Relaxed crystal structures

PrTiN2 (R-3m), relaxed in r2SCAN:
{"group": "R-3m", "cell": {"a": 3.246, "c": 16.914}, "sites": [["Pr", "3a", 0, 0, 0], ["Ti", "3b", 0, 0, 0.5], ["N", "6c", 0, 0, 0.232]]}

Ti3GeN2 (P63/mmc), relaxed in PBEsol:
{"group": "P6_3/mmc", "cell": {"a": 2.976, "c": 17.801}, "sites": [["Ti", "2a", 0, 0, 0], ["Ti", "4f", "1/3", "2/3", 0.1337], ["Ge", "2b", 0, 0, 0.25], ["N", "4f", "1/3", "2/3", 0.5687]]}

Ti3GeC2 (P63/mmc), no spin, relaxed in r2SCAN:
{"group": "P6_3/mmc", "cell": {"a": 3.091, "c": 17.798}, "sites": [["Ti", "2a", 0, 0, 0], ["Ti", "4f", "1/3", "2/3", 0.1328], ["Ge", "2b", 0, 0, 0.25], ["C", "4f", "1/3", "2/3", 0.572]]}
